Relaxed structures: LaNiCuSi2

Biaxial strain was applied to LaNiCuSi2 in the (001) plane. Positive strain is tensile. Indices refer to the conventional cell of the ordered crystal (P4/nmm). The atoms and the rest of the lattice relaxed, so that the only stress is the imposed one.

LaNiCuSi2 (P4/nmm), relaxed in PBEsol (VASP):
{"group": "P4/nmm", "origin": 2, "cell": {"a": 4.086, "c": 9.646}, "sites": [["Cu", "2a", 0.25, 0.75, 0], ["La", "2c", 0.25, 0.25, 0.7469], ["Ni", "2c", 0.25, 0.25, 0.3827], ["Si", "2b", 0.25, 0.75, 0.5], ["Si", "2c", 0.25, 0.25, 0.137]]}

LaNiCuSi2 (P4/nmm), +0.5% biaxial strain in the (001) plane, relaxed in r2SCAN (VASP):
{"group": "P4/nmm", "origin": 2, "cell": {"a": 4.135, "c": 9.699}, "sites": [["Cu", "2a", 0.25, 0.75, 0], ["La", "2c", 0.25, 0.25, 0.7473], ["Ni", "2c", 0.25, 0.25, 0.3841], ["Si", "2b", 0.25, 0.75, 0.5], ["Si", "2c", 0.25, 0.25, 0.1364]]}

LaNiCuSi2 (P4/nmm), +0.5% biaxial strain in the (001) plane, relaxed in PBEsol (VASP):
{"group": "P4/nmm", "origin": 2, "cell": {"a": 4.107, "c": 9.6}, "sites": [["Cu", "2a", 0.25, 0.75, 0], ["La", "2c", 0.25, 0.25, 0.7473], ["Ni", "2c", 0.25, 0.25, 0.3834], ["Si", "2b", 0.25, 0.75, 0.5], ["Si", "2c", 0.25, 0.25, 0.137]]}

LaNiCuSi2 (P4/nmm), +1% biaxial strain in the (001) plane, relaxed in r2SCAN (VASP):
{"group": "P4/nmm", "origin": 2, "cell": {"a": 4.156, "c": 9.656}, "sites": [["Cu", "2a", 0.25, 0.75, 0], ["La", "2c", 0.25, 0.25, 0.7477], ["Ni", "2c", 0.25, 0.25, 0.3848], ["Si", "2b", 0.25, 0.75, 0.5], ["Si", "2c", 0.25, 0.25, 0.1365]]}

LaNiCuSi2 (P4/nmm), +1% biaxial strain in the (001) plane, relaxed in PBEsol (VASP):
{"group": "P4/nmm", "origin": 2, "cell": {"a": 4.127, "c": 9.555}, "sites": [["Cu", "2a", 0.25, 0.75, 0], ["La", "2c", 0.25, 0.25, 0.7477], ["Ni", "2c", 0.25, 0.25, 0.3841], ["Si", "2b", 0.25, 0.75, 0.5], ["Si", "2c", 0.25, 0.25, 0.137]]}

LaNiCuSi2 (P4/nmm), +1.5% biaxial strain in the (001) plane, relaxed in r2SCAN (VASP):
{"group": "P4/nmm", "origin": 2, "cell": {"a": 4.176, "c": 9.613}, "sites": [["Cu", "2a", 0.25, 0.75, 0], ["La", "2c", 0.25, 0.25, 0.748], ["Ni", "2c", 0.25, 0.25, 0.3855], ["Si", "2b", 0.25, 0.75, 0.5], ["Si", "2c", 0.25, 0.25, 0.1367]]}

LaNiCuSi2 (P4/nmm), +1.5% biaxial strain in the (001) plane, relaxed in PBEsol (VASP):
{"group": "P4/nmm", "origin": 2, "cell": {"a": 4.148, "c": 9.51}, "sites": [["Cu", "2a", 0.25, 0.75, 0], ["La", "2c", 0.25, 0.25, 0.7481], ["Ni", "2c", 0.25, 0.25, 0.3848], ["Si", "2b", 0.25, 0.75, 0.5], ["Si", "2c", 0.25, 0.25, 0.1371]]}

LaNiCuSi2 (P4/nmm), +1.5% biaxial strain in the (001) plane, other dimensions held, relaxed in r2SCAN (VASP):
{"group": "P4/nmm", "origin": 2, "cell": {"a": 4.176, "c": 9.744}, "sites": [["Cu", "2a", 0.25, 0.75, 0], ["La", "2c", 0.25, 0.25, 0.7473], ["Ni", "2c", 0.25, 0.25, 0.3853], ["Si", "2b", 0.25, 0.75, 0.5], ["Si", "2c", 0.25, 0.25, 0.1367]]}

LaNiCuSi2 (P4/nmm), +1.5% biaxial strain in the (001) plane, other dimensions held, relaxed in PBEsol (VASP):
{"group": "P4/nmm", "origin": 2, "cell": {"a": 4.148, "c": 9.646}, "sites": [["Cu", "2a", 0.25, 0.75, 0], ["La", "2c", 0.25, 0.25, 0.7473], ["Ni", "2c", 0.25, 0.25, 0.3844], ["Si", "2b", 0.25, 0.75, 0.5], ["Si", "2c", 0.25, 0.25, 0.1372]]}
